Relaxed crystal structures

Ti4VN4 (I4/m), no spin, relaxed in r2SCAN:
{"group": "I4/m", "cell": {"a": 6.562, "c": 4.25}, "sites": [["V", "2a", 0, 0, 0], ["N", "8h", 0.0991, 0.297, 0], ["Ti", "8h", 0.1939, 0.6052, 0]]}

V4BeC4 (I4/m), relaxed in PBEsol:
{"group": "I4/m", "cell": {"a": 6.471, "c": 4.04}, "sites": [["Be", "2a", 0, 0, 0], ["C", "8h", 0.1001, 0.2946, 0], ["V", "8h", 0.1808, 0.6155, 0]]}

Ti5N4 (I4/m), no spin, relaxed in r2SCAN:
{"group": "I4/m", "cell": {"a": 6.666, "c": 4.25}, "sites": [["Ti", "2a", 0, 0, 0], ["N", "8h", 0.1005, 0.2996, 0], ["Ti", "8h", 0.188, 0.6099, 0]]}

V4AlC4 (I4/m), relaxed in PBEsol:
{"group": "I4/m", "cell": {"a": 6.561, "c": 4.073}, "sites": [["Al", "2a", 0, 0, 0], ["C", "8h", 0.102, 0.3002, 0], ["V", "8h", 0.1796, 0.614, 0]]}

V4AlC4 (I4/m), relaxed in r2SCAN:
{"group": "I4/m", "cell": {"a": 6.598, "c": 4.1}, "sites": [["Al", "2a", 0, 0, 0], ["C", "8h", 0.1013, 0.2992, 0], ["V", "8h", 0.179, 0.615, 0]]}

Ti4ON4 (Cmcm), relaxed in r2SCAN:
{"group": "Cmcm", "cell": {"a": 2.872, "b": 9.77, "c": 12.456}, "sites": [["Ti", "4a", 0, 0, 0], ["Ti", "8f", 0, 0.2668, 0.1069], ["Ti", "4c", 0, 0.5011, 0.25], ["O", "4c", 0, 0.1557, 0.25], ["N", "8f", 0, 0.3622, 0.5484], ["N", "8f", 0, 0.094, 0.6508]]}

Ti4ON4 (Cm), relaxed in r2SCAN:
{"group": "Cm", "cell": {"a": 9.969, "b": 2.956, "c": 7.365, "beta": 121.72}, "sites": [["Ti", "2a", 0.2, 0, 0.8], ["Ti", "2a", 0.3969, 0, 0.6196], ["Ti", "2a", 0.5777, 0, 0.3815], ["Ti", "2a", 0.7573, 0, 0.1868], ["O", "2a", 0.3678, 0, 0.1111], ["N", "2a", -0.0161, 0, 0.4967], ["N", "2a", 0.1791, 0, 0.2986], ["N", "2a", 0.6006, 0, 0.884], ["N", "2a", 0.7844, 0, 0.6892]]}
